Relaxed structures: LaCu4AsP2

One point defect at a time was put into LaCu4AsP2: As vacancy; La vacancy. The perfect cell has 32 atoms. Its lattice was held, and the atoms relaxed.

A neutral As vacancy in LaCu4AsP2 (P4/nmm), 32-atom cell, relaxed in r2SCAN:
{"group": "I4mm", "cell": {"a": 8.312, "c": 14.776}, "sites": [["As", "2a", 0, 0, 0.0167], ["As", "4b", 0, 0.5, 0.4839], ["Cu", "8d", 0, 0.2141, 0.413], ["Cu", "8d", 0, 0.2285, 0.9112], ["Cu", "8d", 0, 0.2546, 0.5862], ["Cu", "8d", 0, 0.2787, 0.0917], ["La", "2a", 0, 0, 0.235], ["La", "2a", 0, 0, 0.7464], ["La", "4b", 0, 0.5, 0.262], ["P", "8c", 0.2461, 0.2461, 0.6686], ["P", "8c", 0.2491, 0.2491, 0.3273]]}

A neutral As vacancy in LaCu4AsP2 (P4/nmm), 32-atom cell, relaxed in PBEsol:
{"group": "I4mm", "cell": {"a": 8.225, "c": 14.647}, "sites": [["As", "2a", 0, 0, 0.0174], ["As", "4b", 0, 0.5, 0.4849], ["Cu", "8d", 0, 0.2175, 0.4118], ["Cu", "8d", 0, 0.2301, 0.9109], ["Cu", "8d", 0, 0.2455, 0.5854], ["Cu", "8d", 0, 0.2777, 0.0923], ["La", "2a", 0, 0, 0.2361], ["La", "2a", 0, 0, 0.748], ["La", "4b", 0, 0.5, 0.2598], ["P", "8c", 0.2462, 0.2462, 0.6689], ["P", "8c", 0.2487, 0.2487, 0.3284]]}

A neutral La vacancy in LaCu4AsP2 (P4/nmm), 32-atom cell, relaxed in r2SCAN:
{"group": "I4mm", "cell": {"a": 8.312, "c": 14.776}, "sites": [["As", "2a", 0, 0, 0.0153], ["As", "2a", 0, 0, 0.5086], ["As", "4b", 0, 0.5, 0.4881], ["Cu", "8d", 0, 0.2207, 0.9044], ["Cu", "8d", 0, 0.231, 0.407], ["Cu", "8d", 0, 0.2522, 0.5968], ["Cu", "8d", 0, 0.273, 0.0913], ["La", "2a", 0, 0, 0.2378], ["La", "4b", 0, 0.5, 0.2602], ["P", "8c", 0.2481, 0.2481, 0.8278], ["P", "8c", 0.2495, 0.2495, 0.6734]]}

A neutral La vacancy in LaCu4AsP2 (P4/nmm), 32-atom cell, relaxed in PBEsol:
{"group": "I4mm", "cell": {"a": 8.225, "c": 14.647}, "sites": [["As", "2a", 0, 0, 0.0164], ["As", "2a", 0, 0, 0.5105], ["As", "4b", 0, 0.5, 0.4865], ["Cu", "8d", 0, 0.2221, 0.9051], ["Cu", "8d", 0, 0.2301, 0.4066], ["Cu", "8d", 0, 0.2556, 0.5961], ["Cu", "8d", 0, 0.2731, 0.0919], ["La", "2a", 0, 0, 0.2385], ["La", "4b", 0, 0.5, 0.2599], ["P", "8c", 0.248, 0.248, 0.8283], ["P", "8c", 0.2495, 0.2495, 0.673]]}
